Relaxed structures: CaC12

Sheets with different numbers of (0001) layers were taken from layered CaC12, stacked as in the bulk. Each sheet stands free in vacuum, and its atoms and in-plane lattice relaxed.

CaC12 (P6/mmm), relaxed in rev-vdW-DF2 (Quantum ESPRESSO):
{"group": "P6/mmm", "cell": {"a": 4.309, "c": 7.625}, "sites": [["C", "12n", 0, 0.333, 0.2965], ["Ca", "1a", 0, 0, 0]]}

CaC12 (P6/mmm), relaxed in vdW-DF-C09 (SIESTA):
{"group": "P6/mmm", "cell": {"a": 4.354, "c": 7.38}, "sites": [["C", "12n", 0, 0.3331, 0.2991], ["Ca", "1a", 0, 0, 0]]}

A sheet of CaC12 (P6/mmm), 1 layer, relaxed in r2SCAN+D3(BJ) (VASP):
13
Lattice="4.2861 0 0 -2.1431 3.7119 0 0 0 17.5397" pbc="T T F"
C 1.428 0 6.467
C 2.858 0 6.467
C -0.714 1.237 6.467
C 0.714 1.237 6.467
C -1.429 2.475 6.467
C 1.429 2.475 6.467
Ca 0 0 8.77
C 1.428 0 11.073
C 2.858 0 11.073
C -0.714 1.237 11.073
C 0.714 1.237 11.073
C -1.429 2.475 11.073
C 1.429 2.475 11.073

A sheet of CaC12 (P6/mmm), 1 layer, relaxed in rev-vdW-DF2 (Quantum ESPRESSO):
13
Lattice="4.3036 0 0 -2.1518 3.727 0 0 0 17.5397" pbc="T T F"
C 1.434 0 6.466
C 2.87 0 6.466
C -0.717 1.242 6.466
C 0.717 1.242 6.466
C -1.435 2.485 6.466
C 1.435 2.485 6.466
Ca 0 0 8.77
C 1.434 0 11.074
C 2.87 0 11.074
C -0.717 1.242 11.074
C 0.717 1.242 11.074
C -1.435 2.485 11.074
C 1.435 2.485 11.074

A sheet of CaC12 (P6/mmm), 1 layer, relaxed in vdW-DF-C09 (SIESTA):
13
Lattice="4.3524 0 0 -2.1762 3.7693 0 0 0 17.5397" pbc="T T F"
C 1.45 0 6.537
C 2.902 0 6.537
C -0.725 1.256 6.537
C 0.725 1.256 6.537
C -1.451 2.514 6.537
C 1.451 2.514 6.537
Ca 0 0 8.77
C 1.45 0 11.003
C 2.902 0 11.003
C -0.725 1.256 11.003
C 0.725 1.256 11.003
C -1.451 2.514 11.003
C 1.451 2.514 11.003

A sheet of CaC12 (P6/mmm), 2 layers, relaxed in r2SCAN+D3(BJ) (VASP):
26
Lattice="4.2893 0 0 -2.1447 3.7147 0 0 0 25.1995" pbc="T T F"
C 1.429 0 6.484
C 2.86 0 6.484
C -0.715 1.238 6.484
C 0.715 1.238 6.484
C -1.43 2.477 6.484
C 1.43 2.477 6.484
Ca 0 0 8.763
C 1.429 0 11.023
C 2.861 0 11.023
C -0.714 1.237 11.023
C 0.714 1.237 11.023
C -1.43 2.478 11.023
C 1.43 2.478 11.023
C 1.429 0 14.176
C 2.861 0 14.176
C -0.714 1.237 14.176
C 0.714 1.237 14.176
C -1.43 2.478 14.176
C 1.43 2.478 14.176
Ca 0 0 16.437
C 1.429 0 18.716
C 2.86 0 18.716
C -0.715 1.238 18.716
C 0.715 1.238 18.716
C -1.43 2.477 18.716
C 1.43 2.477 18.716

A sheet of CaC12 (P6/mmm), 2 layers, relaxed in rev-vdW-DF2 (Quantum ESPRESSO):
26
Lattice="4.3066 0 0 -2.1533 3.7297 0 0 0 25.1995" pbc="T T F"
C 1.435 0 6.467
C 2.872 0 6.467
C -0.717 1.242 6.467
C 0.717 1.242 6.467
C -1.436 2.487 6.467
C 1.436 2.487 6.467
Ca 0 0 8.759
C 1.434 0 11.028
C 2.873 0 11.028
C -0.717 1.242 11.028
C 0.717 1.242 11.028
C -1.436 2.488 11.028
C 1.436 2.488 11.028
C 1.434 0 14.171
C 2.873 0 14.171
C -0.717 1.242 14.171
C 0.717 1.242 14.171
C -1.436 2.488 14.171
C 1.436 2.488 14.171
Ca 0 0 16.44
C 1.435 0 18.732
C 2.872 0 18.732
C -0.717 1.242 18.732
C 0.717 1.242 18.732
C -1.436 2.487 18.732
C 1.436 2.487 18.732

A sheet of CaC12 (P6/mmm), 2 layers, relaxed in vdW-DF-C09 (SIESTA):
26
Lattice="4.3537 0 0 -2.1768 3.7704 0 0 0 25.1995" pbc="T T F"
C 1.451 0 6.68
C 2.903 0 6.68
C -0.725 1.256 6.68
C 0.725 1.256 6.68
C -1.452 2.514 6.68
C 1.452 2.514 6.68
Ca 0 0 8.909
C 1.45 0 11.117
C 2.904 0 11.117
C -0.725 1.256 11.117
C 0.725 1.256 11.117
C -1.452 2.515 11.117
C 1.452 2.515 11.117
C 1.45 0 14.083
C 2.904 0 14.083
C -0.725 1.256 14.083
C 0.725 1.256 14.083
C -1.452 2.515 14.083
C 1.452 2.515 14.083
Ca 0 0 16.291
C 1.451 0 18.519
C 2.903 0 18.519
C -0.725 1.256 18.519
C 0.725 1.256 18.519
C -1.452 2.514 18.519
C 1.452 2.514 18.519

A sheet of CaC12 (P6/mmm), 3 layers, relaxed in r2SCAN+D3(BJ) (VASP):
39
Lattice="4.2892 0 0 -2.1446 3.7146 0 0 0 32.8592" pbc="T T F"
C 1.429 0 6.478
C 2.86 0 6.478
C -0.714 1.238 6.478
C 0.714 1.238 6.478
C -1.43 2.477 6.478
C 1.43 2.477 6.478
Ca 0 0 8.761
C 1.429 0 11.027
C 2.861 0 11.027
C -0.714 1.237 11.027
C 0.714 1.237 11.027
C -1.43 2.477 11.027
C 1.43 2.477 11.027
C 1.429 0 14.174
C 2.861 0 14.174
C -0.714 1.237 14.174
C 0.714 1.237 14.174
C -1.43 2.477 14.174
C 1.43 2.477 14.174
Ca 0 0 16.43
C 1.429 0 18.685
C 2.861 0 18.685
C -0.714 1.237 18.685
C 0.714 1.237 18.685
C -1.43 2.477 18.685
C 1.43 2.477 18.685
C 1.429 0 21.833
C 2.861 0 21.833
C -0.714 1.237 21.833
C 0.714 1.237 21.833
C -1.43 2.477 21.833
C 1.43 2.477 21.833
Ca 0 0 24.098
C 1.429 0 26.381
C 2.86 0 26.381
C -0.714 1.238 26.381
C 0.714 1.238 26.381
C -1.43 2.477 26.381
C 1.43 2.477 26.381

A sheet of CaC12 (P6/mmm), 3 layers, relaxed in rev-vdW-DF2 (Quantum ESPRESSO):
39
Lattice="4.3071 0 0 -2.1535 3.73 0 0 0 32.8592" pbc="T T F"
C 1.435 0 6.471
C 2.872 0 6.471
C -0.717 1.243 6.471
C 0.717 1.243 6.471
C -1.436 2.487 6.471
C 1.436 2.487 6.471
Ca 0 0 8.757
C 1.434 0 11.036
C 2.873 0 11.036
C -0.717 1.242 11.036
C 0.717 1.242 11.036
C -1.437 2.488 11.036
C 1.437 2.488 11.036
C 1.434 0 14.167
C 2.873 0 14.167
C -0.717 1.242 14.167
C 0.717 1.242 14.167
C -1.436 2.488 14.167
C 1.436 2.488 14.167
Ca 0 0 16.43
C 1.434 0 18.692
C 2.873 0 18.692
C -0.717 1.242 18.692
C 0.717 1.242 18.692
C -1.436 2.488 18.692
C 1.436 2.488 18.692
C 1.434 0 21.823
C 2.873 0 21.823
C -0.717 1.242 21.823
C 0.717 1.242 21.823
C -1.437 2.488 21.823
C 1.437 2.488 21.823
Ca 0 0 24.102
C 1.435 0 26.388
C 2.872 0 26.388
C -0.717 1.243 26.388
C 0.717 1.243 26.388
C -1.436 2.487 26.388
C 1.436 2.487 26.388

A sheet of CaC12 (P6/mmm), 3 layers, relaxed in vdW-DF-C09 (SIESTA):
39
Lattice="4.3537 0 0 -2.1769 3.7705 0 0 0 32.8592" pbc="T T F"
C 1.45 0 6.815
C 2.903 0 6.815
C -0.725 1.256 6.815
C 0.725 1.256 6.815
C -1.452 2.514 6.815
C 1.452 2.514 6.815
Ca 0 0 9.04
C 1.45 0 11.245
C 2.904 0 11.245
C -0.725 1.256 11.245
C 0.725 1.256 11.245
C -1.452 2.515 11.245
C 1.452 2.515 11.245
C 1.45 0 14.212
C 2.904 0 14.212
C -0.725 1.256 14.212
C 0.725 1.256 14.212
C -1.452 2.515 14.212
C 1.452 2.515 14.212
Ca 0 0 16.43
C 1.45 0 18.647
C 2.904 0 18.647
C -0.725 1.256 18.647
C 0.725 1.256 18.647
C -1.452 2.515 18.647
C 1.452 2.515 18.647
C 1.45 0 21.614
C 2.904 0 21.614
C -0.725 1.256 21.614
C 0.725 1.256 21.614
C -1.452 2.515 21.614
C 1.452 2.515 21.614
Ca 0 0 23.819
C 1.45 0 26.045
C 2.903 0 26.045
C -0.725 1.256 26.045
C 0.725 1.256 26.045
C -1.452 2.514 26.045
C 1.452 2.514 26.045
